Relaxed structures from a DFT study of these cases:
- a 2-atom Au cluster on bare wurtzite ZnO(10-10)
- a single Au adatom on bare wurtzite ZnO(10-10)
- a 3-atom Au cluster on bare wurtzite ZnO(10-10)
- a 4-atom Au cluster on bare wurtzite ZnO(10-10)
- a 5-atom Au cluster on bare wurtzite ZnO(10-10)
- a 6-atom Au cluster on bare wurtzite ZnO(10-10)

They can include metastable forms and reference structures, such as a clean host or a free molecule. Learned potentials proposed many of the starting structures, and made any amorphous part.

A slab (Au6O64Zn64), relaxed in r2SCAN+rVV10 with the first 64 atoms held:
134
Lattice="12.9027 0 0 0 10.3924 0 0 0 27.8" pbc="T T F"
O 1.607 1.972 2
O 4.833 1.972 2
O 8.059 1.972 2
O 11.284 1.972 2
O 1.607 7.168 2
O 4.833 7.168 2
O 8.059 7.168 2
O 11.284 7.168 2
Zn 1.607 0.163 2.344
Zn 4.833 0.163 2.344
Zn 8.059 0.163 2.344
Zn 11.284 0.163 2.344
Zn 1.607 5.359 2.344
Zn 4.833 5.359 2.344
Zn 8.059 5.359 2.344
Zn 11.284 5.359 2.344
Zn 3.22 2.578 2.815
Zn 6.446 2.578 2.815
Zn 9.671 2.578 2.815
Zn 12.897 2.578 2.815
Zn 3.22 7.774 2.815
Zn 6.446 7.774 2.815
Zn 9.671 7.774 2.815
Zn 12.897 7.774 2.815
O 3.22 4.541 2.964
O 6.446 4.541 2.964
O 9.671 4.541 2.964
O 12.897 4.541 2.964
O 3.22 9.737 2.964
O 6.446 9.737 2.964
O 9.671 9.737 2.964
O 12.897 9.737 2.964
O 3.22 1.941 4.765
O 6.446 1.941 4.765
O 9.671 1.941 4.765
O 12.897 1.941 4.765
O 3.22 7.137 4.765
O 6.446 7.137 4.765
O 9.671 7.137 4.765
O 12.897 7.137 4.765
Zn 3.22 5.179 4.878
Zn 6.446 5.179 4.878
Zn 9.671 5.179 4.878
Zn 12.897 5.179 4.878
Zn 3.22 10.376 4.878
Zn 6.446 10.376 4.878
Zn 9.671 10.376 4.878
Zn 12.897 10.376 4.878
Zn 1.607 2.556 5.675
Zn 4.833 2.556 5.675
Zn 8.059 2.556 5.675
Zn 11.284 2.556 5.675
Zn 1.607 7.752 5.675
Zn 4.833 7.752 5.675
Zn 8.059 7.752 5.675
Zn 11.284 7.752 5.675
O 1.607 4.53 5.758
O 4.833 4.53 5.758
O 8.059 4.53 5.758
O 11.284 4.53 5.758
O 1.607 9.726 5.758
O 4.833 9.726 5.758
O 8.059 9.726 5.758
O 11.284 9.726 5.758
O 8.07 1.929 7.539
O 4.803 7.126 7.54
O 8.065 7.126 7.544
O 4.816 1.94 7.56
O 11.295 1.944 7.559
O 1.617 1.952 7.596
Zn 4.813 5.162 7.629
Zn 8.056 5.161 7.629
Zn 11.302 5.165 7.638
O 1.621 7.137 7.586
O 11.281 7.142 7.581
Zn 1.591 10.365 7.639
Zn 4.795 10.365 7.622
Zn 8.081 10.356 7.619
Zn 11.298 10.368 7.623
Zn 1.625 5.154 7.655
Zn 6.455 2.563 8.439
Zn 9.665 2.612 8.441
Zn 6.433 7.772 8.406
Zn 3.245 2.578 8.518
Zn 12.884 2.587 8.487
O 6.43 4.519 8.504
O 9.678 4.571 8.537
Zn 9.644 7.731 8.501
Zn 3.247 7.764 8.514
Zn 12.9 7.772 8.461
O 6.435 9.731 8.457
O 9.698 9.697 8.511
O 3.235 4.545 8.609
O 0.005 4.551 8.575
O 3.197 9.734 8.559
O 12.884 9.741 8.589
O 6.409 7.073 10.219
O 6.486 1.929 10.291
O 9.66 1.94 10.276
Zn 6.479 10.339 10.332
O 12.88 1.95 10.402
O 3.267 1.957 10.445
Zn 6.481 5.097 10.393
O 3.282 7.125 10.426
O 9.612 7.107 10.426
O 12.885 7.15 10.396
Zn 9.625 10.375 10.366
Zn 3.265 5.144 10.544
Zn 9.648 5.108 10.486
Zn 12.9 5.155 10.52
Zn 0.003 10.378 10.503
Zn 3.156 10.374 10.469
Zn 1.612 2.748 11.01
Zn 11.235 7.849 11.033
Zn 1.644 7.907 11.003
Zn 11.237 2.672 11.197
Zn 7.934 7.782 11.191
O 4.804 9.749 11.237
O 8.067 9.653 11.158
Zn 4.945 2.5 11.31
Zn 8.072 2.59 11.271
O 8.042 4.483 11.297
O 1.625 4.569 11.338
O 11.277 4.566 11.35
Zn 4.915 7.833 11.29
O 1.583 9.728 11.341
O 4.867 4.419 11.443
O 11.263 9.71 11.395
Au 5.83 0.472 12.922
Au 10.61 0.713 12.875
Au 5.552 5.903 12.857
Au 6.518 8.202 13.433
Au 10.107 3.164 13.524
Au 8.021 1.539 13.621

A slab (Au6O64Zn64), relaxed in r2SCAN+rVV10 with the first 64 atoms held:
134
Lattice="12.9027 0 0 0 10.3924 0 0 0 27.8" pbc="T T F"
O 1.607 1.972 2
O 4.833 1.972 2
O 8.059 1.972 2
O 11.284 1.972 2
O 1.607 7.168 2
O 4.833 7.168 2
O 8.059 7.168 2
O 11.284 7.168 2
Zn 1.607 0.163 2.344
Zn 4.833 0.163 2.344
Zn 8.059 0.163 2.344
Zn 11.284 0.163 2.344
Zn 1.607 5.359 2.344
Zn 4.833 5.359 2.344
Zn 8.059 5.359 2.344
Zn 11.284 5.359 2.344
Zn 3.22 2.578 2.815
Zn 6.446 2.578 2.815
Zn 9.671 2.578 2.815
Zn 12.897 2.578 2.815
Zn 3.22 7.774 2.815
Zn 6.446 7.774 2.815
Zn 9.671 7.774 2.815
Zn 12.897 7.774 2.815
O 3.22 4.541 2.964
O 6.446 4.541 2.964
O 9.671 4.541 2.964
O 12.897 4.541 2.964
O 3.22 9.737 2.964
O 6.446 9.737 2.964
O 9.671 9.737 2.964
O 12.897 9.737 2.964
O 3.22 1.941 4.765
O 6.446 1.941 4.765
O 9.671 1.941 4.765
O 12.897 1.941 4.765
O 3.22 7.137 4.765
O 6.446 7.137 4.765
O 9.671 7.137 4.765
O 12.897 7.137 4.765
Zn 3.22 5.179 4.878
Zn 6.446 5.179 4.878
Zn 9.671 5.179 4.878
Zn 12.897 5.179 4.878
Zn 3.22 10.376 4.878
Zn 6.446 10.376 4.878
Zn 9.671 10.376 4.878
Zn 12.897 10.376 4.878
Zn 1.607 2.556 5.675
Zn 4.833 2.556 5.675
Zn 8.059 2.556 5.675
Zn 11.284 2.556 5.675
Zn 1.607 7.752 5.675
Zn 4.833 7.752 5.675
Zn 8.059 7.752 5.675
Zn 11.284 7.752 5.675
O 1.607 4.53 5.758
O 4.833 4.53 5.758
O 8.059 4.53 5.758
O 11.284 4.53 5.758
O 1.607 9.726 5.758
O 4.833 9.726 5.758
O 8.059 9.726 5.758
O 11.284 9.726 5.758
O 1.607 7.105 7.523
O 4.852 7.122 7.548
O 11.264 7.122 7.548
O 1.607 1.92 7.56
O 8.058 1.949 7.587
O 4.841 1.958 7.573
O 11.276 1.958 7.573
Zn 1.607 5.144 7.639
Zn 4.832 5.157 7.641
Zn 11.284 5.157 7.641
O 8.058 7.137 7.578
Zn 1.607 10.334 7.638
Zn 4.889 10.379 7.609
Zn 8.058 10.357 7.645
Zn 11.228 10.379 7.609
Zn 8.058 5.161 7.656
Zn 0.004 7.785 8.409
Zn 3.209 7.785 8.409
O 3.275 9.739 8.44
O 12.842 9.739 8.44
Zn 0.016 2.541 8.487
Zn 3.198 2.541 8.487
Zn 6.439 2.589 8.476
Zn 9.678 2.589 8.476
O 3.228 4.499 8.543
O 12.888 4.498 8.543
Zn 6.432 7.781 8.466
Zn 9.685 7.781 8.466
O 6.439 4.551 8.607
O 9.677 4.551 8.607
O 6.458 9.748 8.589
O 9.659 9.748 8.59
O 0.007 7.035 10.214
O 3.206 7.035 10.214
O 3.24 1.925 10.392
O 12.877 1.925 10.391
O 6.414 1.964 10.415
O 9.703 1.965 10.416
Zn 0.086 5.081 10.448
Zn 3.127 5.082 10.448
O 6.441 7.15 10.383
O 9.675 7.15 10.383
Zn 3.263 10.345 10.356
Zn 12.854 10.346 10.356
Zn 6.452 5.192 10.53
Zn 9.664 5.192 10.53
Zn 6.439 10.369 10.524
Zn 9.677 10.369 10.524
O 1.607 9.569 10.786
Zn 8.058 2.743 11.003
Zn 8.058 7.973 10.992
Zn 4.797 2.76 11.071
Zn 11.321 2.76 11.072
Zn 1.607 7.731 11.124
Zn 4.765 7.804 11.103
Zn 11.351 7.803 11.104
O 1.607 4.32 11.324
O 4.813 9.717 11.319
O 11.303 9.717 11.319
O 8.058 9.787 11.349
Zn 1.607 2.416 11.421
O 8.058 4.558 11.353
O 4.812 4.604 11.467
O 11.303 4.604 11.467
Au 3.972 6.125 12.962
Au 12.144 6.125 12.962
Au 1.607 0.47 13.242
Au 3.53 8.829 13.183
Au 12.586 8.829 13.183
Au 1.607 7.141 13.682

A slab (Au6O64Zn64), relaxed in r2SCAN+rVV10 with the first 64 atoms held:
134
Lattice="12.9027 0 0 0 10.3924 0 0 0 27.8" pbc="T T F"
O 1.607 1.972 2
O 4.833 1.972 2
O 8.059 1.972 2
O 11.284 1.972 2
O 1.607 7.168 2
O 4.833 7.168 2
O 8.059 7.168 2
O 11.284 7.168 2
Zn 1.607 0.163 2.344
Zn 4.833 0.163 2.344
Zn 8.059 0.163 2.344
Zn 11.284 0.163 2.344
Zn 1.607 5.359 2.344
Zn 4.833 5.359 2.344
Zn 8.059 5.359 2.344
Zn 11.284 5.359 2.344
Zn 3.22 2.578 2.815
Zn 6.446 2.578 2.815
Zn 9.671 2.578 2.815
Zn 12.897 2.578 2.815
Zn 3.22 7.774 2.815
Zn 6.446 7.774 2.815
Zn 9.671 7.774 2.815
Zn 12.897 7.774 2.815
O 3.22 4.541 2.964
O 6.446 4.541 2.964
O 9.671 4.541 2.964
O 12.897 4.541 2.964
O 3.22 9.737 2.964
O 6.446 9.737 2.964
O 9.671 9.737 2.964
O 12.897 9.737 2.964
O 3.22 1.941 4.765
O 6.446 1.941 4.765
O 9.671 1.941 4.765
O 12.897 1.941 4.765
O 3.22 7.137 4.765
O 6.446 7.137 4.765
O 9.671 7.137 4.765
O 12.897 7.137 4.765
Zn 3.22 5.179 4.878
Zn 6.446 5.179 4.878
Zn 9.671 5.179 4.878
Zn 12.897 5.179 4.878
Zn 3.22 10.376 4.878
Zn 6.446 10.376 4.878
Zn 9.671 10.376 4.878
Zn 12.897 10.376 4.878
Zn 1.607 2.556 5.675
Zn 4.833 2.556 5.675
Zn 8.059 2.556 5.675
Zn 11.284 2.556 5.675
Zn 1.607 7.752 5.675
Zn 4.833 7.752 5.675
Zn 8.059 7.752 5.675
Zn 11.284 7.752 5.675
O 1.607 4.53 5.758
O 4.833 4.53 5.758
O 8.059 4.53 5.758
O 11.284 4.53 5.758
O 1.607 9.726 5.758
O 4.833 9.726 5.758
O 8.059 9.726 5.758
O 11.284 9.726 5.758
O 4.833 7.126 7.545
O 1.591 1.939 7.559
O 4.833 1.939 7.561
O 8.074 1.939 7.559
O 11.284 1.934 7.56
Zn 1.6 5.171 7.631
Zn 4.833 5.169 7.631
Zn 8.066 5.171 7.631
Zn 11.284 5.175 7.642
O 1.606 7.132 7.56
O 8.06 7.132 7.56
O 11.284 7.145 7.594
Zn 4.833 10.349 7.632
Zn 11.284 10.341 7.64
Zn 1.582 10.351 7.629
Zn 8.084 10.351 7.63
Zn 3.212 2.56 8.431
Zn 6.454 2.559 8.431
Zn 9.68 2.579 8.45
Zn 12.888 2.579 8.449
O 3.214 4.521 8.546
O 6.451 4.52 8.546
Zn 0.02 7.771 8.506
Zn 3.229 7.79 8.464
Zn 6.437 7.79 8.464
Zn 9.646 7.771 8.506
O 3.205 9.749 8.495
O 6.461 9.749 8.496
O 9.668 4.543 8.577
O 12.9 4.543 8.577
O 9.679 9.733 8.553
O 12.89 9.733 8.552
O 3.194 1.911 10.344
O 6.472 1.912 10.344
O 3.251 7.143 10.31
O 6.416 7.144 10.31
O 9.689 1.917 10.36
O 12.879 1.918 10.36
Zn 3.217 5.197 10.415
Zn 6.448 5.197 10.416
O 0.046 7.155 10.421
O 9.62 7.156 10.421
Zn 3.187 10.296 10.436
Zn 6.478 10.297 10.436
Zn 9.692 5.203 10.492
Zn 12.875 5.203 10.492
Zn 9.676 10.315 10.5
Zn 12.891 10.315 10.499
Zn 4.833 2.597 10.986
Zn 1.591 2.66 11.005
Zn 8.075 2.66 11.006
Zn 11.284 2.749 10.991
Zn 11.284 7.916 11.005
O 4.833 9.761 11.174
O 4.832 4.452 11.268
O 11.284 4.561 11.342
Zn 1.695 7.881 11.315
Zn 4.833 7.883 11.266
Zn 7.971 7.882 11.315
O 11.284 9.736 11.331
O 1.602 9.75 11.309
O 8.063 9.751 11.311
O 1.596 4.5 11.358
O 8.069 4.5 11.358
Au 4.834 5.919 13.047
Au 2.103 5.98 12.976
Au 7.566 5.981 12.977
Au 3.369 8.112 13.752
Au 6.3 8.113 13.75
Au 4.834 10.193 14.306

A slab (Au6O64Zn64), relaxed in r2SCAN+rVV10 with the first 64 atoms held:
134
Lattice="12.9027 0 0 0 10.3924 0 0 0 27.8" pbc="T T F"
O 1.607 1.972 2
O 4.833 1.972 2
O 8.059 1.972 2
O 11.284 1.972 2
O 1.607 7.168 2
O 4.833 7.168 2
O 8.059 7.168 2
O 11.284 7.168 2
Zn 1.607 0.163 2.344
Zn 4.833 0.163 2.344
Zn 8.059 0.163 2.344
Zn 11.284 0.163 2.344
Zn 1.607 5.359 2.344
Zn 4.833 5.359 2.344
Zn 8.059 5.359 2.344
Zn 11.284 5.359 2.344
Zn 3.22 2.578 2.815
Zn 6.446 2.578 2.815
Zn 9.671 2.578 2.815
Zn 12.897 2.578 2.815
Zn 3.22 7.774 2.815
Zn 6.446 7.774 2.815
Zn 9.671 7.774 2.815
Zn 12.897 7.774 2.815
O 3.22 4.541 2.964
O 6.446 4.541 2.964
O 9.671 4.541 2.964
O 12.897 4.541 2.964
O 3.22 9.737 2.964
O 6.446 9.737 2.964
O 9.671 9.737 2.964
O 12.897 9.737 2.964
O 3.22 1.941 4.765
O 6.446 1.941 4.765
O 9.671 1.941 4.765
O 12.897 1.941 4.765
O 3.22 7.137 4.765
O 6.446 7.137 4.765
O 9.671 7.137 4.765
O 12.897 7.137 4.765
Zn 3.22 5.179 4.878
Zn 6.446 5.179 4.878
Zn 9.671 5.179 4.878
Zn 12.897 5.179 4.878
Zn 3.22 10.376 4.878
Zn 6.446 10.376 4.878
Zn 9.671 10.376 4.878
Zn 12.897 10.376 4.878
Zn 1.607 2.556 5.675
Zn 4.833 2.556 5.675
Zn 8.059 2.556 5.675
Zn 11.284 2.556 5.675
Zn 1.607 7.752 5.675
Zn 4.833 7.752 5.675
Zn 8.059 7.752 5.675
Zn 11.284 7.752 5.675
O 1.607 4.53 5.758
O 4.833 4.53 5.758
O 8.059 4.53 5.758
O 11.284 4.53 5.758
O 1.607 9.726 5.758
O 4.833 9.726 5.758
O 8.059 9.726 5.758
O 11.284 9.726 5.758
O 1.607 1.931 7.545
O 4.834 1.936 7.56
O 8.059 1.949 7.595
O 11.283 1.936 7.56
Zn 8.058 5.145 7.641
Zn 1.607 5.153 7.633
Zn 4.858 5.154 7.63
Zn 11.259 5.154 7.63
O 1.607 7.136 7.562
O 4.848 7.136 7.56
O 8.058 7.13 7.561
O 11.269 7.136 7.56
Zn 1.607 10.366 7.631
Zn 4.84 10.367 7.631
Zn 8.058 10.372 7.642
Zn 11.277 10.367 7.631
Zn 3.228 7.755 8.433
Zn 12.889 7.756 8.433
Zn 0.003 2.595 8.466
Zn 3.211 2.596 8.463
Zn 6.42 2.576 8.506
Zn 9.698 2.575 8.507
O 3.235 4.555 8.498
O 12.882 4.554 8.498
Zn 6.454 7.775 8.451
Zn 9.663 7.775 8.45
O 3.226 9.717 8.547
O 12.891 9.717 8.547
O 6.453 4.538 8.555
O 9.664 4.537 8.554
O 6.442 9.739 8.578
O 9.674 9.74 8.578
O 0.025 1.95 10.314
O 3.19 1.95 10.31
O 3.246 7.112 10.347
O 12.873 7.111 10.346
Zn 3.224 0.003 10.415
Zn 12.892 0.004 10.416
O 6.395 1.961 10.422
O 9.724 1.961 10.423
Zn 3.253 5.104 10.44
Zn 12.865 5.102 10.44
O 6.463 7.117 10.362
O 9.653 7.115 10.361
Zn 6.468 0.008 10.493
Zn 9.65 0.008 10.492
Zn 6.45 5.121 10.502
Zn 9.666 5.12 10.501
Zn 8.06 2.721 11.006
Zn 1.607 7.797 10.99
Zn 4.849 7.86 11.011
Zn 8.059 7.945 10.995
Zn 11.267 7.854 11.009
O 1.608 4.567 11.177
Zn 1.609 2.689 11.269
Zn 4.747 2.685 11.314
Zn 11.371 2.686 11.32
O 8.058 4.542 11.333
O 4.838 4.555 11.314
O 11.279 4.557 11.315
O 1.607 9.653 11.269
O 8.059 9.758 11.344
O 4.843 9.701 11.358
O 11.273 9.695 11.355
Au 1.599 0.721 13.044
Au 4.332 0.783 12.979
Au 11.768 0.777 12.979
Au 0.13 2.911 13.752
Au 3.061 2.911 13.758
Au 1.594 4.998 14.286

A slab (Au6O64Zn64), relaxed in PBEsol with the first 64 atoms held:
134
Lattice="12.9027 0 0 0 10.3924 0 0 0 27.8" pbc="T T F"
O 1.607 1.972 2
O 4.833 1.972 2
O 8.059 1.972 2
O 11.284 1.972 2
O 1.607 7.168 2
O 4.833 7.168 2
O 8.059 7.168 2
O 11.284 7.168 2
Zn 1.607 0.163 2.344
Zn 4.833 0.163 2.344
Zn 8.059 0.163 2.344
Zn 11.284 0.163 2.344
Zn 1.607 5.359 2.344
Zn 4.833 5.359 2.344
Zn 8.059 5.359 2.344
Zn 11.284 5.359 2.344
Zn 3.22 2.578 2.815
Zn 6.446 2.578 2.815
Zn 9.671 2.578 2.815
Zn 12.897 2.578 2.815
Zn 3.22 7.774 2.815
Zn 6.446 7.774 2.815
Zn 9.671 7.774 2.815
Zn 12.897 7.774 2.815
O 3.22 4.541 2.964
O 6.446 4.541 2.964
O 9.671 4.541 2.964
O 12.897 4.541 2.964
O 3.22 9.737 2.964
O 6.446 9.737 2.964
O 9.671 9.737 2.964
O 12.897 9.737 2.964
O 3.22 1.941 4.765
O 6.446 1.941 4.765
O 9.671 1.941 4.765
O 12.897 1.941 4.765
O 3.22 7.137 4.765
O 6.446 7.137 4.765
O 9.671 7.137 4.765
O 12.897 7.137 4.765
Zn 3.22 5.179 4.878
Zn 6.446 5.179 4.878
Zn 9.671 5.179 4.878
Zn 12.897 5.179 4.878
Zn 3.22 10.376 4.878
Zn 6.446 10.376 4.878
Zn 9.671 10.376 4.878
Zn 12.897 10.376 4.878
Zn 1.607 2.556 5.675
Zn 4.833 2.556 5.675
Zn 8.059 2.556 5.675
Zn 11.284 2.556 5.675
Zn 1.607 7.752 5.675
Zn 4.833 7.752 5.675
Zn 8.059 7.752 5.675
Zn 11.284 7.752 5.675
O 1.607 4.53 5.758
O 4.833 4.53 5.758
O 8.059 4.53 5.758
O 11.284 4.53 5.758
O 1.607 9.726 5.758
O 4.833 9.726 5.758
O 8.059 9.726 5.758
O 11.284 9.726 5.758
O 8.068 1.93 7.542
O 4.802 7.126 7.543
O 8.066 7.126 7.547
O 4.818 1.943 7.566
O 11.297 1.943 7.561
O 1.62 1.952 7.599
Zn 4.815 5.161 7.633
Zn 8.055 5.159 7.634
Zn 11.302 5.165 7.641
O 1.619 7.136 7.59
O 11.28 7.142 7.584
Zn 1.592 10.364 7.643
Zn 4.798 10.366 7.625
Zn 8.079 10.356 7.623
Zn 11.298 10.366 7.627
Zn 1.623 5.152 7.661
Zn 9.665 2.611 8.444
Zn 6.433 7.771 8.412
Zn 3.247 2.579 8.526
Zn 6.457 2.563 8.454
Zn 12.886 2.588 8.491
O 6.43 4.521 8.518
O 9.678 4.57 8.545
Zn 9.644 7.729 8.51
Zn 3.244 7.763 8.519
Zn 12.899 7.769 8.47
O 6.435 9.732 8.469
O 9.698 9.697 8.519
O 3.235 4.547 8.618
O 0.002 4.553 8.588
O 3.2 9.735 8.568
O 12.884 9.739 8.597
O 6.403 7.068 10.223
O 6.498 1.93 10.31
O 9.661 1.937 10.275
Zn 6.48 10.337 10.349
O 12.885 1.947 10.409
Zn 6.481 5.094 10.413
O 3.28 7.124 10.436
O 9.609 7.101 10.442
O 12.878 7.142 10.413
Zn 9.625 10.373 10.377
O 3.273 1.957 10.46
Zn 9.652 5.101 10.498
Zn 12.894 5.147 10.541
Zn 0.01 10.379 10.512
Zn 3.153 10.375 10.479
Zn 3.261 5.143 10.558
Zn 1.616 2.76 11
Zn 1.64 7.918 10.99
Zn 11.23 7.864 11.031
Zn 11.239 2.662 11.205
Zn 7.924 7.778 11.203
O 8.07 9.648 11.173
Zn 4.954 2.495 11.334
Zn 8.086 2.589 11.302
O 8.046 4.484 11.313
Zn 4.913 7.836 11.305
O 4.797 9.755 11.261
O 1.621 4.574 11.361
O 11.273 4.559 11.38
O 1.584 9.732 11.361
O 11.273 9.719 11.421
O 4.861 4.419 11.473
Au 5.853 0.451 12.928
Au 10.575 0.709 12.875
Au 5.552 5.912 12.858
Au 6.502 8.214 13.435
Au 10.084 3.169 13.502
Au 8.036 1.517 13.638

A slab (Au6O64Zn64), relaxed in rev-vdW-DF2 with the first 64 atoms held:
134
Lattice="12.9027 0 0 0 10.3924 0 0 0 27.8" pbc="T T F"
O 1.607 1.972 2
O 4.833 1.972 2
O 8.059 1.972 2
O 11.284 1.972 2
O 1.607 7.168 2
O 4.833 7.168 2
O 8.059 7.168 2
O 11.284 7.168 2
Zn 1.607 0.163 2.344
Zn 4.833 0.163 2.344
Zn 8.059 0.163 2.344
Zn 11.284 0.163 2.344
Zn 1.607 5.359 2.344
Zn 4.833 5.359 2.344
Zn 8.059 5.359 2.344
Zn 11.284 5.359 2.344
Zn 3.22 2.578 2.815
Zn 6.446 2.578 2.815
Zn 9.671 2.578 2.815
Zn 12.897 2.578 2.815
Zn 3.22 7.774 2.815
Zn 6.446 7.774 2.815
Zn 9.671 7.774 2.815
Zn 12.897 7.774 2.815
O 3.22 4.541 2.964
O 6.446 4.541 2.964
O 9.671 4.541 2.964
O 12.897 4.541 2.964
O 3.22 9.737 2.964
O 6.446 9.737 2.964
O 9.671 9.737 2.964
O 12.897 9.737 2.964
O 3.22 1.941 4.765
O 6.446 1.941 4.765
O 9.671 1.941 4.765
O 12.897 1.941 4.765
O 3.22 7.137 4.765
O 6.446 7.137 4.765
O 9.671 7.137 4.765
O 12.897 7.137 4.765
Zn 3.22 5.179 4.878
Zn 6.446 5.179 4.878
Zn 9.671 5.179 4.878
Zn 12.897 5.179 4.878
Zn 3.22 10.376 4.878
Zn 6.446 10.376 4.878
Zn 9.671 10.376 4.878
Zn 12.897 10.376 4.878
Zn 1.607 2.556 5.675
Zn 4.833 2.556 5.675
Zn 8.059 2.556 5.675
Zn 11.284 2.556 5.675
Zn 1.607 7.752 5.675
Zn 4.833 7.752 5.675
Zn 8.059 7.752 5.675
Zn 11.284 7.752 5.675
O 1.607 4.53 5.758
O 4.833 4.53 5.758
O 8.059 4.53 5.758
O 11.284 4.53 5.758
O 1.607 9.726 5.758
O 4.833 9.726 5.758
O 8.059 9.726 5.758
O 11.284 9.726 5.758
O 4.818 1.942 7.586
O 8.07 1.932 7.565
O 11.294 1.945 7.585
O 1.617 1.952 7.62
O 1.621 7.138 7.612
O 4.805 7.128 7.567
O 8.064 7.129 7.571
O 11.281 7.142 7.605
Zn 8.078 10.347 7.646
Zn 1.622 5.144 7.684
Zn 4.814 5.151 7.656
Zn 8.057 5.15 7.655
Zn 11.301 5.154 7.667
Zn 1.593 10.354 7.668
Zn 4.799 10.354 7.65
Zn 11.297 10.356 7.653
Zn 6.456 2.546 8.512
Zn 9.665 2.592 8.515
Zn 6.433 7.754 8.483
Zn 12.9 7.758 8.526
O 6.436 9.729 8.53
Zn 3.245 2.564 8.58
Zn 12.885 2.573 8.552
O 6.431 4.519 8.568
O 0.003 4.552 8.644
O 9.677 4.567 8.602
Zn 3.246 7.749 8.579
Zn 9.646 7.719 8.562
O 3.201 9.734 8.626
O 9.695 9.7 8.58
O 3.234 4.545 8.671
O 12.885 9.741 8.655
O 6.407 7.072 10.32
O 6.491 1.928 10.388
O 9.663 1.941 10.375
Zn 6.478 10.328 10.427
O 12.879 1.946 10.489
O 3.269 1.953 10.529
Zn 6.481 5.085 10.477
O 3.284 7.122 10.515
O 9.611 7.104 10.509
O 12.885 7.145 10.485
Zn 9.623 10.365 10.458
Zn 3.257 5.131 10.627
Zn 9.647 5.094 10.571
Zn 12.9 5.14 10.612
Zn 0.008 10.365 10.59
Zn 3.156 10.36 10.556
Zn 1.614 2.736 11.149
Zn 1.645 7.899 11.142
Zn 11.233 7.835 11.172
Zn 11.241 2.661 11.336
Zn 7.936 7.775 11.324
O 8.066 9.661 11.299
Zn 8.076 2.586 11.412
O 8.039 4.493 11.426
Zn 4.915 7.818 11.431
O 4.803 9.744 11.37
Zn 4.946 2.482 11.451
O 1.624 4.57 11.48
O 11.274 4.572 11.479
O 1.584 9.733 11.481
O 11.264 9.711 11.526
O 4.864 4.418 11.561
Au 10.608 0.7 13.038
Au 5.545 5.878 13.013
Au 5.814 0.473 13.08
Au 6.541 8.187 13.605
Au 10.137 3.185 13.695
Au 8.013 1.565 13.801

A slab (Au6O64Zn64), relaxed in PBEsol with the first 64 atoms held:
134
Lattice="12.9027 0 0 0 10.3924 0 0 0 27.8" pbc="T T F"
O 1.607 1.972 2
O 4.833 1.972 2
O 8.059 1.972 2
O 11.284 1.972 2
O 1.607 7.168 2
O 4.833 7.168 2
O 8.059 7.168 2
O 11.284 7.168 2
Zn 1.607 0.163 2.344
Zn 4.833 0.163 2.344
Zn 8.059 0.163 2.344
Zn 11.284 0.163 2.344
Zn 1.607 5.359 2.344
Zn 4.833 5.359 2.344
Zn 8.059 5.359 2.344
Zn 11.284 5.359 2.344
Zn 3.22 2.578 2.815
Zn 6.446 2.578 2.815
Zn 9.671 2.578 2.815
Zn 12.897 2.578 2.815
Zn 3.22 7.774 2.815
Zn 6.446 7.774 2.815
Zn 9.671 7.774 2.815
Zn 12.897 7.774 2.815
O 3.22 4.541 2.964
O 6.446 4.541 2.964
O 9.671 4.541 2.964
O 12.897 4.541 2.964
O 3.22 9.737 2.964
O 6.446 9.737 2.964
O 9.671 9.737 2.964
O 12.897 9.737 2.964
O 3.22 1.941 4.765
O 6.446 1.941 4.765
O 9.671 1.941 4.765
O 12.897 1.941 4.765
O 3.22 7.137 4.765
O 6.446 7.137 4.765
O 9.671 7.137 4.765
O 12.897 7.137 4.765
Zn 3.22 5.179 4.878
Zn 6.446 5.179 4.878
Zn 9.671 5.179 4.878
Zn 12.897 5.179 4.878
Zn 3.22 10.376 4.878
Zn 6.446 10.376 4.878
Zn 9.671 10.376 4.878
Zn 12.897 10.376 4.878
Zn 1.607 2.556 5.675
Zn 4.833 2.556 5.675
Zn 8.059 2.556 5.675
Zn 11.284 2.556 5.675
Zn 1.607 7.752 5.675
Zn 4.833 7.752 5.675
Zn 8.059 7.752 5.675
Zn 11.284 7.752 5.675
O 1.607 4.53 5.758
O 4.833 4.53 5.758
O 8.059 4.53 5.758
O 11.284 4.53 5.758
O 1.607 9.726 5.758
O 4.833 9.726 5.758
O 8.059 9.726 5.758
O 11.284 9.726 5.758
O 4.833 7.127 7.548
O 1.592 1.939 7.562
O 4.833 1.94 7.566
O 8.073 1.939 7.563
O 11.284 1.933 7.564
Zn 1.601 5.172 7.635
Zn 4.833 5.169 7.636
Zn 8.065 5.172 7.635
Zn 11.284 5.176 7.646
O 1.608 7.134 7.565
O 8.058 7.134 7.565
O 11.284 7.146 7.599
Zn 1.585 10.348 7.635
Zn 4.833 10.347 7.637
Zn 8.081 10.348 7.635
Zn 11.284 10.339 7.646
Zn 3.211 2.558 8.442
Zn 6.455 2.558 8.442
Zn 9.679 2.578 8.457
Zn 12.889 2.578 8.457
Zn 0.022 7.771 8.517
Zn 3.231 7.79 8.478
Zn 6.435 7.79 8.479
Zn 9.644 7.771 8.517
O 3.207 9.751 8.512
O 6.458 9.751 8.512
O 3.214 4.522 8.558
O 6.452 4.522 8.558
O 9.668 4.544 8.586
O 12.9 4.544 8.586
O 9.678 9.735 8.562
O 12.891 9.735 8.562
O 3.257 7.15 10.326
O 6.409 7.15 10.326
O 3.191 1.903 10.361
O 6.474 1.903 10.361
O 9.689 1.912 10.372
O 12.879 1.913 10.372
Zn 3.217 5.204 10.43
Zn 6.449 5.204 10.43
O 0.049 7.157 10.437
O 9.617 7.157 10.437
Zn 9.699 5.207 10.503
Zn 12.869 5.207 10.503
Zn 3.192 10.285 10.463
Zn 6.473 10.285 10.463
Zn 9.675 10.309 10.516
Zn 12.894 10.309 10.515
Zn 4.833 2.604 10.975
Zn 1.589 2.671 11.005
Zn 8.077 2.67 11.005
Zn 11.284 2.761 10.981
Zn 11.284 7.928 10.996
O 4.833 9.767 11.225
O 4.833 4.453 11.282
Zn 1.702 7.883 11.342
Zn 4.833 7.885 11.316
Zn 7.964 7.883 11.343
O 1.601 9.752 11.336
O 8.064 9.752 11.336
O 1.589 4.507 11.379
O 8.076 4.507 11.379
O 11.284 4.565 11.364
O 11.284 9.744 11.353
Au 2.121 5.965 12.97
Au 7.546 5.964 12.97
Au 4.834 5.894 13.051
Au 3.388 8.065 13.809
Au 6.28 8.065 13.808
Au 4.835 10.096 14.504
